Relaxed structures from a DFT study of the etch step (*C)3SiH + Br(g) → (*C)3Si• + HBr(g) (Br• taking H) on 4H-SiC(0001), with one H on each top Si atom

They can include metastable forms, forms that only their symmetry keeps from distorting, and reference structures, such as a clean host or a free molecule. Many lattices were held, and may come from another functional. Learned potentials proposed many of the starting structures, and made any amorphous part.

A slab (1 Br, 48 C, 24 H and 48 Si atoms, net moment 1 μB), relaxed in r2SCAN+rVV10 with the first 36 atoms held:
121
Lattice="10.6518 0 0 -5.3259 9.2248 0 0 0 27.5" pbc="T T F"
H 0 0 6
H 5.326 0 6
H 2.663 1.537 6
H 7.989 1.537 6
H 0 3.075 6
H 5.326 3.075 6
H -2.663 4.612 6
H 2.663 4.612 6
H 0 6.15 6
H 5.326 6.15 6
H -2.663 7.687 6
H 2.663 7.687 6
C 0 0 7.098
C 5.326 0 7.098
C 2.663 1.537 7.098
C 7.989 1.537 7.098
C 0 3.075 7.098
C 5.326 3.075 7.098
C -2.663 4.612 7.098
C 2.663 4.612 7.098
C 0 6.15 7.098
C 5.326 6.15 7.098
C -2.663 7.687 7.098
C 2.663 7.687 7.098
Si 3.551 0 7.729
Si 8.877 0 7.729
Si 0.888 1.537 7.729
Si 6.214 1.537 7.729
Si -1.775 3.075 7.729
Si 3.551 3.075 7.729
Si 0.888 4.612 7.729
Si 6.213 4.612 7.729
Si -1.775 6.15 7.729
Si 3.551 6.15 7.729
Si -4.438 7.687 7.729
Si 0.888 7.687 7.729
C 3.551 0 9.615
C 8.877 0 9.615
C 0.888 1.537 9.615
C 6.214 1.537 9.615
C -1.775 3.075 9.615
C 3.55 3.075 9.615
C 0.888 4.612 9.615
C 6.213 4.612 9.615
C -1.775 6.15 9.615
C 3.55 6.15 9.615
C -4.438 7.687 9.615
C 0.888 7.688 9.615
Si 0 0 10.244
Si 5.326 0 10.244
Si 2.663 1.537 10.244
Si 7.989 1.537 10.243
Si 0.001 3.074 10.243
Si 5.325 3.075 10.243
Si -2.663 4.612 10.242
Si 2.663 4.612 10.244
Si 5.325 6.15 10.243
Si 0.001 6.15 10.243
Si -2.663 7.688 10.243
Si 2.663 7.687 10.244
C 0 0 12.126
C 5.326 0 12.126
C 2.663 1.537 12.126
C 7.989 1.536 12.125
C 0.001 3.074 12.125
C 5.325 3.075 12.125
C -2.663 4.612 12.126
C 2.663 4.612 12.126
C 5.325 6.15 12.125
C 0.001 6.151 12.125
C -2.662 7.688 12.125
C 2.663 7.687 12.125
Si 1.775 0.001 12.762
Si -0.887 1.536 12.762
Si 4.438 1.536 12.762
Si 1.776 3.074 12.762
Si 7.099 3.071 12.754
Si -0.883 4.612 12.753
Si 4.437 4.612 12.762
Si 1.777 6.15 12.762
Si -3.553 6.154 12.753
Si -0.887 7.688 12.762
Si 4.438 7.688 12.762
Si 1.775 9.224 12.761
C 1.775 0 14.652
C 7.101 -0.001 14.652
C -0.887 1.537 14.652
C 4.438 1.537 14.652
C 1.775 3.075 14.652
C 7.098 3.068 14.652
C -0.88 4.612 14.651
C 4.438 4.612 14.652
C 1.776 6.15 14.652
C -3.554 6.156 14.651
C -0.888 7.687 14.652
C 4.438 7.687 14.652
Si -2.663 4.612 15.197
Si 5.326 0 15.273
Si 2.663 1.537 15.272
Si 7.992 1.531 15.277
Si 0.003 3.069 15.277
Si 5.319 3.074 15.278
Si 2.662 4.612 15.273
Si 5.32 6.15 15.277
Si 0.003 6.155 15.277
Si -2.66 7.693 15.277
Si 2.663 7.687 15.272
Si -5.325 9.224 15.273
H 0 0 16.762
H 5.326 0 16.762
H 2.663 1.537 16.761
H 7.988 1.536 16.764
H 0.001 3.076 16.764
H 5.325 3.072 16.764
H -2.664 4.614 16.82
H 2.663 4.612 16.762
H 0.001 6.148 16.764
H 5.326 6.152 16.764
H -2.665 7.687 16.764
H 2.663 7.687 16.761
Br 7.954 4.629 18.6

A slab (48 C, 23 H and 48 Si atoms, net moment 1 μB), relaxed in r2SCAN+rVV10 with the first 36 atoms held:
119
Lattice="10.6518 0 0 -5.3259 9.2248 0 0 0 27.5" pbc="T T F"
H 0 0 6
H 5.326 0 6
H 2.663 1.537 6
H 7.989 1.537 6
H 0 3.075 6
H 5.326 3.075 6
H -2.663 4.612 6
H 2.663 4.612 6
H 0 6.15 6
H 5.326 6.15 6
H -2.663 7.687 6
H 2.663 7.687 6
C 0 0 7.098
C 5.326 0 7.098
C 2.663 1.537 7.098
C 7.989 1.537 7.098
C 0 3.075 7.098
C 5.326 3.075 7.098
C -2.663 4.612 7.098
C 2.663 4.612 7.098
C 0 6.15 7.098
C 5.326 6.15 7.098
C -2.663 7.687 7.098
C 2.663 7.687 7.098
Si 3.551 0 7.729
Si 8.877 0 7.729
Si 0.888 1.537 7.729
Si 6.214 1.537 7.729
Si -1.775 3.075 7.729
Si 3.551 3.075 7.729
Si 0.888 4.612 7.729
Si 6.213 4.612 7.729
Si -1.775 6.15 7.729
Si 3.551 6.15 7.729
Si -4.438 7.687 7.729
Si 0.888 7.687 7.729
C 3.551 0 9.615
C 8.877 0 9.615
C 0.888 1.537 9.615
C 6.214 1.538 9.615
C -1.775 3.075 9.615
C 3.55 3.075 9.615
C 0.888 4.612 9.615
C 6.214 4.612 9.615
C -1.775 6.15 9.615
C 3.55 6.15 9.615
C -4.438 7.687 9.615
C 0.888 7.688 9.615
Si 0 0 10.244
Si 5.326 0 10.244
Si 2.663 1.537 10.243
Si 7.99 1.537 10.243
Si 0 3.074 10.243
Si 5.326 3.075 10.243
Si -2.663 4.612 10.243
Si 2.663 4.612 10.244
Si 5.326 6.149 10.243
Si 0 6.15 10.243
Si -2.662 7.687 10.243
Si 2.663 7.687 10.243
C 0.001 -0.001 12.126
C 5.327 0.001 12.126
C 2.663 1.537 12.125
C 7.991 1.537 12.124
C 0 3.074 12.124
C 5.325 3.076 12.124
C -2.663 4.612 12.127
C 2.662 4.612 12.126
C 5.325 6.149 12.124
C 0 6.151 12.124
C -2.661 7.687 12.125
C 2.663 7.687 12.125
Si 1.776 -0.001 12.76
Si 7.102 0 12.76
Si -0.887 1.537 12.76
Si 4.439 1.538 12.761
Si 1.775 3.075 12.761
Si 7.101 3.074 12.757
Si -0.886 4.612 12.757
Si 4.438 4.612 12.76
Si 1.775 6.15 12.761
Si -3.551 6.151 12.757
Si -0.887 7.688 12.76
Si 4.439 7.687 12.76
C 1.776 0.001 14.651
C 7.102 -0.001 14.651
C -0.887 1.537 14.652
C 4.438 1.537 14.651
C 1.777 3.074 14.651
C 7.098 3.068 14.651
C -0.88 4.612 14.651
C 4.439 4.612 14.652
C -3.554 6.156 14.652
C 1.776 6.15 14.651
C -0.887 7.687 14.652
C 4.438 7.688 14.651
Si -2.662 4.611 15.249
Si 0.001 -0.001 15.269
Si 5.327 0 15.269
Si 2.663 1.538 15.269
Si 7.99 1.535 15.272
Si 0.002 3.073 15.272
Si 5.324 3.074 15.272
Si 2.663 4.612 15.269
Si 0.002 6.151 15.272
Si 5.324 6.15 15.272
Si -2.662 7.689 15.272
Si 2.663 7.687 15.269
H 0 -0.001 16.759
H 5.327 0 16.759
H 2.663 1.538 16.759
H 7.99 1.533 16.761
H 0.004 3.073 16.761
H 5.322 3.073 16.761
H 2.663 4.612 16.759
H 0.004 6.151 16.761
H 5.321 6.152 16.761
H -2.662 7.692 16.761
H 2.664 7.688 16.759
